Relaxed surfaces of YSbO4 (P21/c)

Miller indices refer to the conventional cell with roughly a = 7.6 Å, b = 5.4 Å, c = 7.5 Å, beta = 99.5°. A slab's termination, or an adsorbate's site, needn't be the most stable one. Unless it was free, the lattice is the bulk crystal's, which may come from another functional.

A (100) slab (32 O, 8 Sb and 8 Y atoms), relaxed in r2SCAN:
48
Lattice="5.3448 0 0 0 7.4827 0 0 0 28.5752" pbc="T T F"
O 2.718 1.13 7.683
O 5.299 4.871 7.683
Y 1.226 2.712 8.126
Y 1.446 6.454 8.126
O 0.1 0.69 8.168
O 2.572 4.431 8.168
Sb 3.889 1.036 9.262
O 4.672 2.88 9.311
Sb 4.128 4.778 9.262
O 3.345 6.621 9.311
O 2.166 1.806 10.077
O 0.506 5.548 10.077
O 4.828 0.791 11.021
O 3.189 4.532 11.021
Sb 1.214 1.512 11.783
O 0.653 3.416 11.813
Sb 1.458 5.254 11.783
O 2.02 7.157 11.813
O 2.705 1.879 12.972
O 5.313 5.62 12.972
Y 4.14 3.558 13.187
Y 3.877 7.3 13.187
O 0.106 1.406 13.438
O 2.567 5.148 13.438
O 5.239 3.739 15.137
O 2.778 7.481 15.137
Y 1.205 1.588 15.389
Y 1.468 5.329 15.389
O 2.64 3.267 15.603
O 0.032 7.008 15.603
O 4.692 1.73 16.762
Sb 4.13 3.634 16.793
O 3.325 5.472 16.762
Sb 3.887 7.375 16.793
O 2.156 0.614 17.554
O 0.516 4.355 17.554
O 3.179 3.34 18.498
O 4.838 7.081 18.498
Sb 1.217 0.368 19.314
O 0.672 2.266 19.264
Sb 1.455 4.11 19.314
O 2 6.008 19.264
O 2.772 0.715 20.407
Y 4.119 2.434 20.449
O 5.245 4.456 20.407
Y 3.899 6.175 20.449
O 0.046 0.275 20.892
O 2.627 4.016 20.892

A (210) slab (64 O, 16 Sb and 16 Y atoms), relaxed in r2SCAN:
96
Lattice="7.4827 0 0 -1.1684 13.0554 0 0 0 27.332" pbc="T T F"
O -0.484 11.54 7.628
O 1.844 1.688 8.017
O 3.825 4.874 8.122
O 0.471 8.642 8.239
O 5.392 1.689 8.297
O 5.495 7.251 8.282
O -0.315 5.017 8.488
Y -0.032 0.509 8.581
O 2.264 10.952 8.65
Y 1.713 3.722 8.837
Sb -0.105 6.909 8.832
Y 3.589 0.593 8.911
O 1.831 6.277 8.915
Sb 3.782 6.613 8.966
Sb 0.29 10.535 9.023
Y 5.444 3.604 9.208
O 4.44 12.243 9.204
Sb 4.008 10.397 9.403
O 3.369 8.486 9.535
O 5.879 9.847 9.644
O 0.076 2.518 9.863
O 0.303 12.424 9.916
O 3.349 2.898 10.069
O 4.44 5.722 10.562
O -0.374 7.088 10.74
O 0.703 9.911 10.849
O 3.794 0.548 11.176
O 3.894 10.458 11.331
O 5.513 3.021 11.472
O 0.627 4.411 11.496
O 7.023 0.653 11.805
Sb -0.071 2.559 11.828
Y 6.16 9.161 11.819
Sb 3.667 2.413 11.941
O 2.245 6.673 11.97
Y 2.338 9.001 12.093
Y 0.423 12.644 12.075
O 1.78 1.892 12.227
Sb 0.376 6.137 12.357
O 4.43 7.927 12.447
Y 4.142 12.47 12.355
Sb 4.083 6.012 12.478
O 3.379 4.166 12.819
O 5.994 5.602 12.879
O 6.366 11.118 12.87
O 0.254 8.053 13.007
O 2.051 11.508 13.121
O 4.328 1.365 13.54
O 7.132 2.791 13.792
O 0.758 5.704 14.211
O 2.555 9.16 14.325
O 3.926 6.094 14.462
O 4.298 11.61 14.453
O -0.569 13.047 14.513
O 5.862 9.285 14.885
Sb 6.209 11.2 14.854
Y 6.149 4.742 14.977
Sb 2.433 11.076 14.975
O 2.198 2.265 15.105
Y 0.471 8.212 15.239
Y 2.386 4.569 15.257
Sb 0.31 1.743 15.391
O 0.564 10.539 15.362
Sb 4.048 1.597 15.504
O 4.437 3.504 15.527
Y 4.132 8.051 15.513
O 2.182 12.801 15.836
O 5.947 1.136 15.86
O 6.398 6.755 16.001
O 0.183 3.609 16.156
O 2.106 7.301 16.483
O 3.183 10.125 16.592
O 5.851 11.49 16.77
O 0.628 1.259 17.263
O 2.506 4.788 17.416
O 3.901 1.639 17.469
O 4.413 7.365 17.688
O -0.56 8.727 17.797
Sb 6.283 6.816 17.929
Y 6.016 0.553 18.124
O 5.852 4.97 18.128
Sb 2.519 6.677 18.309
Y 0.389 3.564 18.421
Sb 6.51 10.6 18.366
O 0.978 10.936 18.417
Y 2.265 0.435 18.495
Sb 2.914 10.303 18.5
O 0.545 6.26 18.682
Y 4.01 3.648 18.751
O 3.124 12.195 18.844
O 6.068 2.468 19.035
O 4.797 9.962 19.05
O 2.338 8.571 19.093
O -1.016 12.338 19.21
O 2.134 2.469 19.315
O 3.293 5.672 19.704

A (001) slab (32 O, 8 Sb and 8 Y atoms), relaxed in r2SCAN:
48
Lattice="5.3448 0 0 0 7.5857 0 0 0 29.1923" pbc="T T F"
O 1.931 2.309 7.668
Y 3.77 1.218 8.149
O 5.285 6.436 8.061
O 2.795 6.882 8.521
O 4.775 3.527 8.556
Sb 3.942 5.31 8.79
Sb 1.245 2.849 9.379
O 2.201 4.598 9.436
O 0.031 1.26 9.657
Y 1.198 6.962 10.026
O 2.672 1.658 10.07
O 4.759 5.553 10.533
O 0.68 3.153 11.293
Y 4.164 1.835 11.72
O 2.571 6.857 11.781
O 5.172 7.506 12.235
O 3.191 4.077 12.334
Sb 4.1 5.833 12.386
Sb 1.444 3.479 13.13
O 0.49 5.212 13.191
O 2.542 1.804 13.29
O 5.3 2.371 13.694
Y 1.46 7.502 13.784
O 3.303 6.166 14.181
O 2.042 3.725 15.011
Y 3.884 2.389 15.408
O 0.045 7.519 15.498
O 2.803 0.501 15.902
O 4.854 4.679 16.001
Sb 3.901 6.411 16.063
Sb 1.244 4.058 16.806
O 2.153 5.814 16.858
O 0.173 2.385 16.957
O 2.774 3.034 17.411
Y 1.181 0.47 17.472
O 4.665 6.738 17.899
O 0.586 4.338 18.659
O 2.673 0.647 19.122
Y 4.147 2.929 19.166
O 5.314 1.045 19.535
O 3.144 5.293 19.756
Sb 4.1 7.042 19.814
Sb 1.403 4.581 20.402
O 0.57 6.364 20.636
O 2.55 3.009 20.672
Y 1.574 1.087 21.043
O 0.059 3.455 21.132
O 3.414 7.582 21.524

A (10-2) slab (48 O, 12 Sb and 12 Y atoms), relaxed in r2SCAN:
72
Lattice="5.3448 0 0 0 15.8491 0 0 0 25.5714" pbc="T T F"
O 5.046 3.488 7.667
O 2.972 11.412 7.667
Y 1.134 4.997 8.301
Y 1.539 12.922 8.301
O 3.083 1.499 8.476
O 5.19 6.72 8.539
O 4.934 9.423 8.476
O 2.827 14.644 8.539
O 2.389 6.989 8.971
O 0.283 14.914 8.971
Sb 1.739 0.291 9.21
Sb 0.933 8.215 9.21
Sb 4.28 2.843 9.29
Sb 3.737 10.768 9.29
O 2.829 4.208 9.49
O 5.188 12.132 9.49
O 0.636 1.822 9.807
O 2.036 9.746 9.807
O 0.019 4.369 10.163
O 2.654 12.294 10.163
Y 3.922 6.185 10.505
Y 4.095 14.11 10.505
O 0.372 7.641 10.958
O 2.3 15.565 10.958
O 3.54 2.229 11.098
O 4.477 10.154 11.098
Y 1.632 3.452 11.456
Y 1.041 11.377 11.456
O 2.32 5.479 12.011
O 0.352 13.403 12.011
O 5.086 0.003 12.096
O 2.931 7.927 12.096
O 5.024 5.863 12.6
O 2.993 13.788 12.6
Sb 1.218 7.011 12.684
Sb 1.455 14.936 12.684
Sb 4.127 1.55 12.887
Sb 3.89 9.474 12.887
O 0.321 2.698 12.971
O 2.352 10.622 12.971
O 2.413 0.634 13.476
O 0.259 8.558 13.476
O 3.025 3.082 13.56
O 4.992 11.006 13.56
Y 3.713 5.108 14.116
Y 4.304 13.033 14.116
O 1.805 6.332 14.474
O 0.868 14.256 14.474
O 4.972 0.92 14.613
O 3.045 8.845 14.613
Y 1.423 2.375 15.067
Y 1.25 10.3 15.067
O 5.326 4.191 15.409
O 2.691 12.116 15.409
O 4.708 6.739 15.764
O 3.309 14.664 15.764
O 2.515 4.353 16.081
O 0.157 12.277 16.081
Sb 1.065 5.717 16.281
Sb 1.608 13.642 16.281
Sb 4.411 0.345 16.362
Sb 3.606 8.27 16.362
O 2.955 1.571 16.6
O 5.062 9.496 16.6
O 0.155 1.841 17.033
O 2.518 9.765 17.033
O 2.261 7.062 17.096
O 0.411 14.987 17.096
Y 4.211 3.563 17.27
Y 3.806 11.488 17.27
O 0.299 5.073 17.904
O 2.373 12.998 17.904
